Relaxed surfaces of CsK2Ag2H4I4F5 (P-42m)

Miller indices refer to the conventional cell with roughly a = 6.5 Å, c = 20.5 Å. A slab's termination, or an adsorbate's site, needn't be the most stable one. Unless it was free, the lattice is the bulk crystal's, which may come from another functional.

A (101) slab (8 Ag, 4 Cs, 20 F, 16 H, 16 I and 8 K atoms), relaxed in r2SCAN with the first 28 atoms held:
72
Lattice="6.4794 0 0 0 21.5591 0 0 0 29.1707" pbc="T T F"
F 1.384 9.668 12.16
I 0 16.535 12.379
H 0.84 8.939 12.501
Ag 1.617 1.294 12.669
F 0 7.859 13.042
Cs 3.24 18.638 13.042
Ag 1.617 14.423 13.415
H 0.84 6.778 13.582
I 0 20.742 13.705
F 1.384 6.049 13.923
K 3.24 10.656 13.923
H 5.639 8.434 14.104
F 4.632 5.927 14.37
I 0 12.304 14.442
I 3.24 2.435 14.729
F 5.095 8.836 14.801
H 4.084 6.319 15.068
F 1.847 8.68 15.237
K 0 4.088 15.25
I 3.24 15.561 15.469
H 2.395 7.958 15.584
Ag 4.862 0.319 15.764
F 3.24 6.885 16.132
Cs 0 17.665 16.132
Ag 4.862 13.451 16.499
H 2.395 5.812 16.679
I 3.24 19.768 16.794
F 1.847 5.09 17.026
I 3.353 4.594 8.516
F 5.251 8.219 8.604
K 0.052 5.992 9.14
H 4.44 8.39 9.078
F 1.476 10.355 9.157
I 3.262 17.544 9.248
H 2.184 9.782 9.448
Cs 6.458 19.561 9.696
F 3.246 8.809 9.966
Ag 4.217 2.558 10.093
H 2.425 7.763 10.517
I 3.164 0.086 10.559
F 1.837 7.073 10.882
K 6.404 11.541 10.866
H 4.006 9.361 11.039
Ag 4.211 15.636 10.952
F 5.096 6.844 11.318
I 3.129 13.145 11.308
I 6.465 3.372 11.633
F 4.569 9.762 11.735
H 5.642 7.27 11.998
K 3.219 5.146 12.174
K 0.003 9.585 17.004
H 4.078 7.455 17.177
F 5.113 4.935 17.464
I 3.22 11.379 17.544
I 6.402 1.586 17.852
F 4.637 7.867 17.855
H 5.682 5.351 18.145
Ag 0.98 20.652 18.245
K 3.198 3.159 18.29
F 1.432 7.666 18.299
I 6.403 14.663 18.609
H 0.842 6.976 18.655
Ag 0.966 12.187 19.081
F 6.473 5.925 19.194
Cs 3.217 16.735 19.481
H 1.013 4.937 19.731
I 0.021 18.748 19.94
F 1.699 4.338 20.03
K 3.284 8.779 20.034
H 5.346 6.378 20.13
F 4.577 6.602 20.652
I 0.073 10.168 20.662

A (100) slab (8 Ag, 4 Cs, 20 F, 16 H, 16 I and 8 K atoms), relaxed in r2SCAN with the first 34 atoms held:
72
Lattice="6.4794 0 0 0 20.5624 0 0 0 30.7229" pbc="T T F"
F 1.847 8.838 12.822
F 4.632 11.725 12.822
Ag 4.862 3.908 13.052
Ag 1.617 16.654 13.052
F 5.095 8.82 13.285
F 1.384 11.742 13.285
H 5.639 9.413 13.829
H 0.84 11.15 13.829
Cs 0 0 14.669
I 3.24 2.205 14.669
I 0 5.621 14.669
K 3.24 7.348 14.669
F 0 10.281 14.669
K 3.24 13.214 14.669
I 0 14.942 14.669
I 3.24 18.357 14.669
H 0.84 9.413 15.509
H 5.639 11.15 15.509
F 1.384 8.82 16.054
F 5.095 11.742 16.054
Ag 1.617 3.908 16.287
Ag 4.862 16.654 16.287
F 4.632 8.838 16.517
F 1.847 11.725 16.517
H 4.084 9.422 17.065
H 2.395 11.14 17.065
Cs 3.24 0 17.909
I 0 2.205 17.909
I 3.24 5.616 17.909
K 0 7.348 17.909
F 3.24 10.281 17.909
K 0 13.214 17.909
I 3.24 14.947 17.909
I 0 18.357 17.909
Cs 0 0 7.872
I 3.182 2.203 8.04
I 3.297 18.36 8.04
Ag 2.277 3.523 10.229
Ag 4.203 17.039 10.229
F 5.084 9.135 10.262
F 1.395 11.427 10.262
H 4.343 9.546 10.706
H 2.136 11.017 10.706
Cs 3.24 0 11.274
I 0.001 2.266 11.373
I 3.329 5.753 11.434
I 3.151 14.809 11.434
I 6.478 18.297 11.373
K 0.047 7.356 11.491
F 3.24 10.281 11.473
K 6.432 13.206 11.491
H 2.429 9.428 12.302
H 4.051 11.135 12.302
H 2.386 9.415 18.717
H 4.093 11.147 18.717
Ag 5.426 4.369 19.222
F 1.831 8.803 19.226
F 4.649 11.76 19.226
Ag 1.053 16.193 19.222
F 5.075 8.864 19.685
F 1.404 11.699 19.685
H 5.664 9.428 20.225
H 0.816 11.135 20.225
K 3.209 7.381 21.084
F 0 10.281 21.056
K 3.27 13.182 21.084
I 6.403 5.797 21.293
I 0.076 14.766 21.293
H 1.084 9.576 21.855
H 5.395 10.986 21.855
F 1.828 9.188 22.317
F 4.651 11.374 22.317

A (103) slab (12 Ag, 6 Cs, 30 F, 24 H, 24 I and 12 K atoms), relaxed in r2SCAN with the first 60 atoms held:
108
Lattice="6.4794 0 0 0 28.2958 0 0 0 32.1809" pbc="T T F"
H 0.84 4.228 12.545
F 1.384 1.008 12.561
H 0.84 1.812 12.573
F 0 3.02 12.559
F 1.384 5.033 12.557
Cs 3.24 17.168 12.559
F 4.632 0.702 12.91
K 0 26.959 12.899
I 3.24 8.636 13.41
Ag 4.862 10.991 13.404
I 3.24 13.34 13.398
H 4.084 0.75 13.709
H 5.639 3.074 13.766
I 0 18.771 14.074
Ag 1.617 21.123 14.065
I 0 23.478 14.066
F 5.095 3.131 14.568
K 3.24 5.152 14.574
F 3.24 0.795 14.913
H 2.395 1.999 14.89
F 1.847 2.8 14.893
Cs 0 14.943 14.913
F 1.847 27.085 14.933
H 2.395 27.886 14.937
K 3.24 24.734 15.253
F 5.095 26.754 15.258
I 0 6.407 15.761
Ag 1.617 8.762 15.762
I 0 11.114 15.753
H 4.084 0.839 16.117
H 5.639 26.811 16.061
I 3.24 16.545 16.428
Ag 4.862 18.894 16.423
I 3.24 21.249 16.417
F 4.632 0.887 16.917
K 0 2.926 16.928
F 1.384 0.582 17.265
Cs 3.24 12.717 17.268
F 1.384 24.853 17.27
H 0.84 25.657 17.281
F 0 26.865 17.268
H 0.84 28.073 17.254
K 0 22.508 17.607
F 4.632 24.547 17.618
I 3.24 4.185 18.118
Ag 4.862 6.54 18.112
I 3.24 8.889 18.107
H 4.084 24.595 18.418
H 5.639 26.919 18.475
I 0 14.32 18.783
Ag 1.617 16.672 18.773
I 0 19.027 18.774
K 3.24 0.701 19.282
F 5.095 26.976 19.277
Cs 0 10.492 19.622
F 1.847 22.634 19.642
H 2.395 23.435 19.645
F 3.24 24.639 19.622
H 2.395 25.844 19.598
F 1.847 26.645 19.602
F 4.307 4.634 8.137
K 0.052 3.415 8.643
H 3.872 4.937 8.943
I 6.233 23.266 9.064
I 0.131 28.08 9.25
F 0.795 5.841 9.831
Ag 1.075 25.502 9.858
H 1.724 5.715 10.037
F 2.113 3.027 10.226
F 3.149 5.196 10.213
H 2.604 3.867 10.315
Cs 0.021 19.703 10.288
K 3.31 0.663 10.597
F 4.97 2.869 10.682
I 0.112 15.733 10.934
I 6.312 10.812 10.972
H 4.036 5.349 11.408
H 5.549 2.93 11.466
Ag 1.02 13.169 11.636
Ag 5.019 23.314 11.593
I 3.241 21.006 11.703
I 3.215 25.622 11.679
F 4.632 5.404 12.165
K 0.014 7.482 12.248
K 3.251 20.181 19.938
F 5.137 22.234 20.027
I 6.454 2.043 20.491
I 6.478 6.654 20.479
Ag 4.259 14.49 20.545
Ag 1.777 4.346 20.593
H 4.233 24.726 20.68
H 5.743 22.304 20.774
I 3.351 11.925 21.246
I 3.072 16.848 21.204
F 4.847 24.77 21.434
K 0.043 27.002 21.571
Cs 3.259 7.957 21.893
H 0.702 23.799 21.916
F 0.164 22.468 21.97
F 1.191 24.639 22.034
H 1.591 21.958 22.131
Ag 4.317 2.175 22.307
F 2.522 21.828 22.33
I 3.369 27.884 22.899
I 2.984 4.395 23.124
H 5.934 22.678 23.252
K 3.328 24.245 23.513
F 5.496 22.963 24.064
